Relaxed structures: Pnma Ca2Sn(001) on P3221 SiO2(10-10)

2 cells of Ca2Sn(001) on 3 of SiO2(10-10), with [010] along [1-210]; the film is strained by +2.1% and −3.3% in the plane and +1.0% along its normal. The learned potential PET-MAD placed the film on the substrate, for up to three pairs of terminations. DFT then relaxed up to 6 Å on each side of the interface, with the rest of the substrate held and the rest of the film rigid, and the same atoms of each slab alone.

The interface (40 Ca, 90 O, 45 Si and 20 Sn atoms), relaxed in r2SCAN+rVV10:
195
Lattice="4.874 0 0 0 16.1483 0 0 0 57.6" pbc="T T F"
O 4.473 4.505 6.661
O 4.473 9.888 6.661
O 4.473 15.271 6.661
Si 4.843 3.753 7.912
Si 4.843 9.136 7.912
Si 4.843 14.519 7.912
O 4.135 2.419 8.454
O 4.135 7.802 8.454
O 4.135 13.184 8.454
O 1.075 4.196 9.008
O 1.075 9.578 9.008
O 1.075 14.961 9.008
O 2.128 1.178 9.598
O 2.128 6.56 9.598
O 2.128 11.943 9.598
Si 3.595 1.794 9.844
Si 3.595 7.177 9.844
Si 3.595 12.559 9.844
Si 1.16 5.38 10.12
Si 1.16 10.763 10.12
Si 1.16 16.146 10.12
O 4.555 0.599 10.35
O 4.555 5.982 10.35
O 4.555 11.364 10.35
O 3.562 2.972 10.946
O 3.562 8.355 10.946
O 3.562 13.738 10.946
O 1.696 4.76 11.503
O 1.696 10.143 11.503
O 1.696 15.526 11.503
Si 2.619 3.579 12.106
Si 2.619 8.961 12.106
Si 2.619 14.344 12.106
O 1.676 2.396 12.671
O 1.676 7.778 12.671
O 1.676 13.161 12.671
O 3.544 4.193 13.271
O 3.544 9.575 13.271
O 3.544 14.958 13.271
O 4.529 1.19 13.84
O 4.529 6.573 13.84
O 4.529 11.956 13.84
Si 1.132 1.794 14.065
Si 1.132 7.177 14.065
Si 1.132 12.56 14.065
Si 3.569 0 14.366
Si 3.569 5.383 14.366
Si 3.569 10.765 14.366
O 2.092 0.604 14.591
O 2.092 5.987 14.591
O 2.092 11.37 14.591
O 1.107 2.984 15.16
O 1.107 8.367 15.16
O 1.107 13.75 15.16
O 4.112 4.779 15.758
O 4.112 10.161 15.758
O 4.112 15.544 15.758
Si 0.173 3.588 16.326
Si 0.173 8.971 16.326
Si 0.173 14.354 16.326
O 4.112 2.398 16.894
O 4.112 7.781 16.894
O 4.112 13.164 16.894
O 1.107 4.193 17.492
O 1.107 9.575 17.492
O 1.107 14.958 17.492
O 2.092 1.19 18.061
O 2.092 6.573 18.061
O 2.092 11.956 18.061
Si 3.569 1.794 18.286
Si 3.569 7.177 18.286
Si 3.569 12.56 18.286
Si 1.132 0 18.587
Si 1.132 5.383 18.587
Si 1.132 10.765 18.587
O 4.529 0.604 18.812
O 4.529 5.987 18.812
O 4.529 11.37 18.812
O 3.544 2.984 19.381
O 3.544 8.367 19.381
O 3.544 13.75 19.381
O 1.675 4.779 19.979
O 1.675 10.161 19.979
O 1.675 15.544 19.979
Si 2.61 3.588 20.547
Si 2.61 8.971 20.547
Si 2.61 14.354 20.547
O 1.675 2.398 21.115
O 1.675 7.781 21.115
O 1.675 13.164 21.115
O 3.544 4.193 21.713
O 3.544 9.575 21.713
O 3.544 14.958 21.713
O 4.529 1.19 22.282
O 4.529 6.573 22.282
O 4.529 11.956 22.282
Si 1.132 1.794 22.507
Si 1.132 7.177 22.507
Si 1.132 12.56 22.507
Si 3.575 5.381 22.816
Si 3.568 10.778 22.779
Si 3.579 16.143 22.814
O 2.1 0.607 23.031
O 2.088 5.966 23.027
O 2.099 11.384 23.024
O 1.15 8.39 23.556
O 0.97 13.686 23.647
O 1.117 2.948 23.678
O 4.173 10.223 24.138
O 4.126 4.742 24.215
O 4.149 15.595 24.22
Si 0.172 8.994 24.686
Si 0.184 3.582 24.838
Si 0.129 14.355 24.842
O 3.992 7.823 25.059
O 4.161 2.349 25.437
O 3.914 13.494 25.668
O 1.3 14.925 25.818
O 1.056 9.499 25.921
O 1.968 6.583 26.099
O 1.001 4.153 26.161
O 1.651 12.078 26.165
Si 3.367 7.328 26.448
O 4.036 11.071 26.646
O 2.235 1.09 26.742
Si 3.162 12.449 26.659
Si 3.791 1.611 26.81
Si 0.788 10.811 26.922
Si 1.065 5.617 27.044
O 4.404 6.182 27.058
Si 1.371 15.843 27.128
O 4.711 0.332 27.235
O 3.287 8.389 27.635
O 3.914 2.527 28.139
Ca 1.526 2.886 28.244
O 3.164 12.778 28.255
Ca 2.867 10.246 28.712
Ca 4.332 7.37 29.271
Sn 1.877 14.766 29.412
Sn 1.802 5.522 29.576
Ca 4.15 0.575 29.652
Ca 4.348 12.82 30.13
Ca 4.166 3.92 30.834
Sn 1.653 1.569 31.22
Sn 4.352 9.78 31.476
Ca 1.853 7.455 32.05
Ca 1.865 14.907 32.405
Ca 1.886 11.25 33.191
Ca 1.833 3.469 33.644
Sn 4.295 5.532 33.95
Sn 4.295 13.606 33.95
Ca 4.297 0.69 34.388
Ca 4.297 8.764 34.388
Ca 1.859 6.292 35.727
Ca 1.859 14.366 35.727
Sn 1.86 1.452 36.167
Sn 1.86 9.526 36.167
Ca 4.296 3.689 36.795
Ca 4.296 11.763 36.795
Ca 4.3 7.724 38.135
Ca 4.3 15.799 38.135
Sn 1.861 5.49 38.762
Sn 1.861 13.564 38.762
Ca 1.86 2.26 39.202
Ca 1.86 10.334 39.202
Ca 4.298 4.731 40.545
Ca 4.298 12.806 40.545
Sn 4.297 1.495 40.98
Sn 4.297 9.569 40.98
Ca 1.86 7.333 41.612
Ca 1.86 15.407 41.612
Ca 1.857 3.296 42.951
Ca 1.857 11.37 42.951
Sn 4.295 5.532 43.579
Sn 4.295 13.606 43.579
Ca 4.297 0.69 44.017
Ca 4.297 8.764 44.017
Ca 1.859 6.292 45.356
Ca 1.859 14.366 45.356
Sn 1.86 1.452 45.796
Sn 1.86 9.526 45.796
Ca 4.299 3.668 46.465
Ca 4.299 11.742 46.465
Ca 4.3 7.741 47.745
Ca 4.3 15.815 47.745
Sn 1.859 5.512 48.462
Sn 1.859 13.586 48.462
Ca 1.86 2.366 48.8
Ca 1.86 10.44 48.8
Ca 4.295 4.589 50.303
Ca 4.295 12.663 50.303
Sn 4.294 1.438 50.429
Sn 4.294 9.512 50.429
Ca 1.861 7.711 50.945
Ca 1.861 15.785 50.945

The strained slab of Pnma Ca2Sn(001) alone (40 Ca and 20 Sn atoms), relaxed in r2SCAN+rVV10:
60
Lattice="4.874 0 0 0 16.1483 0 0 0 35.84" pbc="T T F"
Ca 4.317 7.449 6.858
Ca 4.317 15.523 6.859
Sn 1.88 5.658 7.337
Sn 1.88 13.732 7.338
Ca 1.879 2.5 7.527
Ca 1.878 10.573 7.527
Ca 4.317 4.74 9.004
Ca 4.317 12.813 9.005
Sn 4.316 1.573 9.322
Sn 4.316 9.647 9.322
Ca 1.88 7.42 10.042
Ca 1.88 15.495 10.042
Ca 1.88 3.438 11.372
Ca 1.88 11.512 11.372
Sn 4.315 5.649 11.994
Sn 4.315 13.724 11.994
Ca 4.317 0.807 12.432
Ca 4.317 8.881 12.432
Ca 1.879 6.409 13.771
Ca 1.879 14.483 13.771
Sn 1.88 1.569 14.211
Sn 1.88 9.643 14.211
Ca 4.316 3.807 14.839
Ca 4.316 11.881 14.839
Ca 4.32 7.842 16.18
Ca 4.32 15.916 16.18
Sn 1.881 5.607 16.807
Sn 1.881 13.681 16.807
Ca 1.88 2.377 17.246
Ca 1.88 10.451 17.246
Ca 4.318 4.849 18.589
Ca 4.318 12.923 18.589
Sn 4.317 1.613 19.024
Sn 4.317 9.687 19.024
Ca 1.88 7.451 19.656
Ca 1.88 15.525 19.656
Ca 1.877 3.414 20.995
Ca 1.877 11.488 20.995
Sn 4.315 5.649 21.623
Sn 4.315 13.724 21.623
Ca 4.317 0.807 22.061
Ca 4.317 8.881 22.061
Ca 1.879 6.409 23.4
Ca 1.879 14.483 23.4
Sn 1.88 1.569 23.84
Sn 1.88 9.643 23.84
Ca 4.319 3.785 24.509
Ca 4.319 11.859 24.509
Ca 4.32 7.859 25.789
Ca 4.32 15.933 25.789
Sn 1.879 5.629 26.506
Sn 1.879 13.703 26.506
Ca 1.88 2.483 26.844
Ca 1.88 10.557 26.844
Ca 4.316 4.706 28.347
Ca 4.316 12.78 28.347
Sn 4.314 1.555 28.473
Sn 4.314 9.629 28.473
Ca 1.881 7.828 28.989
Ca 1.881 15.902 28.989

The interface (40 Ca, 90 O, 45 Si and 20 Sn atoms), relaxed in r2SCAN+rVV10:
195
Lattice="4.874 0 0 0 16.1483 0 0 0 57.6" pbc="T T F"
O 0.984 3.945 6.809
O 0.984 9.328 6.809
O 0.984 14.711 6.809
O 2.753 0.761 7.048
O 2.753 6.143 7.048
O 2.753 11.526 7.048
Si 1.468 5.165 7.598
Si 1.468 10.547 7.598
Si 1.468 15.93 7.598
Si 3.839 1.584 7.816
Si 3.839 6.967 7.816
Si 3.839 12.349 7.816
O 0.406 1.032 7.905
O 0.406 6.415 7.905
O 0.406 11.797 7.905
O 3.558 2.802 8.76
O 3.558 8.185 8.76
O 3.558 13.568 8.76
O 1.97 4.863 9.163
O 1.97 10.246 9.163
O 1.97 15.629 9.163
Si 2.636 3.586 9.858
Si 2.636 8.969 9.858
Si 2.636 14.352 9.858
O 1.626 2.469 10.433
O 1.626 7.852 10.433
O 1.626 13.235 10.433
O 3.572 4.16 11.044
O 3.572 9.543 11.044
O 3.572 14.926 11.044
O 4.532 1.18 11.567
O 4.532 6.563 11.567
O 4.532 11.946 11.567
Si 1.129 1.802 11.812
Si 1.129 7.185 11.812
Si 1.129 12.568 11.812
Si 3.569 0 12.113
Si 3.569 5.383 12.113
Si 3.569 10.765 12.113
O 2.092 0.604 12.339
O 2.092 5.987 12.339
O 2.092 11.37 12.339
O 1.107 2.984 12.907
O 1.107 8.367 12.907
O 1.107 13.75 12.907
O 4.112 4.779 13.505
O 4.112 10.161 13.505
O 4.112 15.544 13.505
Si 0.173 3.588 14.074
Si 0.173 8.971 14.074
Si 0.173 14.354 14.074
O 4.112 2.398 14.642
O 4.112 7.781 14.642
O 4.112 13.164 14.642
O 1.107 4.193 15.24
O 1.107 9.575 15.24
O 1.107 14.958 15.24
O 2.092 1.19 15.808
O 2.092 6.573 15.808
O 2.092 11.956 15.808
Si 3.569 1.794 16.034
Si 3.569 7.177 16.034
Si 3.569 12.56 16.034
Si 1.132 0 16.334
Si 1.132 5.383 16.334
Si 1.132 10.765 16.334
O 4.529 0.604 16.56
O 4.529 5.987 16.56
O 4.529 11.37 16.56
O 3.544 2.984 17.128
O 3.544 8.367 17.128
O 3.544 13.75 17.128
O 1.675 4.779 17.726
O 1.675 10.161 17.726
O 1.675 15.544 17.726
Si 2.61 3.588 18.295
Si 2.61 8.971 18.295
Si 2.61 14.354 18.295
O 1.675 2.398 18.863
O 1.675 7.781 18.863
O 1.675 13.164 18.863
O 3.544 4.193 19.461
O 3.544 9.575 19.461
O 3.544 14.958 19.461
O 4.529 1.19 20.029
O 4.529 6.573 20.029
O 4.529 11.956 20.029
Si 1.132 1.794 20.255
Si 1.132 7.177 20.255
Si 1.132 12.56 20.255
Si 3.569 0 20.555
Si 3.569 5.383 20.555
Si 3.569 10.765 20.555
O 2.092 0.604 20.781
O 2.092 5.987 20.781
O 2.092 11.37 20.781
O 1.107 2.984 21.349
O 1.107 8.367 21.349
O 1.107 13.75 21.349
O 4.1 4.766 21.943
O 4.129 10.179 21.944
O 4.141 15.56 21.942
Si 0.351 3.768 22.527
Si 0.266 9.066 22.53
Si 0.309 14.484 22.552
O 1.431 4.666 23.323
O 4.246 7.987 23.352
O 4.368 13.424 23.437
O 4.53 2.672 23.487
O 1.378 9.744 23.457
O 1.349 15.28 23.509
O 2.505 11.93 24.414
O 2.881 0.978 24.565
Si 1.392 5.454 24.726
O 2.308 6.807 24.74
Si 1.51 10.71 24.739
Si 3.854 7.308 24.761
Si 3.932 12.593 24.752
Si 1.664 16.112 24.837
Si 4.133 1.953 24.868
O 4.768 5.997 25.013
O 0.081 11.382 24.998
O 0.444 0.929 25.355
O 1.791 4.435 25.872
O 1.994 9.75 25.95
O 4.127 8.305 26.016
O 3.836 13.558 26.038
O 3.952 3.012 26.052
O 1.852 15.193 26.162
Si 3.463 9.692 26.853
Si 2.834 3.85 26.995
Si 2.784 14.165 27.163
Ca 1.135 7.766 27.459
Ca 1.054 0.764 27.724
O 2.097 2.651 27.793
O 1.942 12.991 27.895
O 2.813 9.087 28.277
Sn 3.514 5.7 28.678
Ca 3.188 11.389 28.95
Sn 3.586 15.502 29.165
Ca 3.313 2.56 29.663
Ca 1.089 13.681 30.006
Ca 3.237 8.376 30.401
Ca 0.981 5.245 30.61
Sn 0.797 10.505 31.134
Sn 0.899 2.165 31.526
Ca 3.35 15.877 32.145
Ca 3.298 11.72 33.01
Ca 3.342 3.672 33.239
Sn 0.895 5.784 33.762
Sn 0.895 13.858 33.762
Ca 0.896 0.941 34.2
Ca 0.896 9.015 34.2
Ca 3.332 6.543 35.54
Ca 3.332 14.618 35.54
Sn 3.333 1.703 35.98
Sn 3.333 9.777 35.98
Ca 0.895 3.941 36.607
Ca 0.895 12.015 36.607
Ca 0.899 7.976 37.948
Ca 0.899 16.05 37.948
Sn 3.334 5.741 38.575
Sn 3.334 13.815 38.575
Ca 3.333 2.511 39.014
Ca 3.333 10.585 39.014
Ca 0.897 4.983 40.357
Ca 0.897 13.057 40.357
Sn 0.896 1.746 40.793
Sn 0.896 9.821 40.793
Ca 3.334 7.585 41.424
Ca 3.334 15.659 41.424
Ca 3.331 3.548 42.764
Ca 3.331 11.622 42.764
Sn 0.895 5.784 43.391
Sn 0.895 13.858 43.391
Ca 0.896 0.941 43.829
Ca 0.896 9.015 43.829
Ca 3.332 6.543 45.169
Ca 3.332 14.618 45.169
Sn 3.333 1.703 45.608
Sn 3.333 9.777 45.608
Ca 0.899 3.919 46.277
Ca 0.899 11.993 46.277
Ca 0.899 7.993 47.557
Ca 0.899 16.067 47.557
Sn 3.332 5.763 48.275
Sn 3.332 13.837 48.275
Ca 3.333 2.617 48.612
Ca 3.333 10.691 48.612
Ca 0.895 4.84 50.115
Ca 0.895 12.914 50.115
Sn 0.893 1.689 50.241
Sn 0.893 9.763 50.241
Ca 3.334 7.962 50.757
Ca 3.334 16.036 50.757
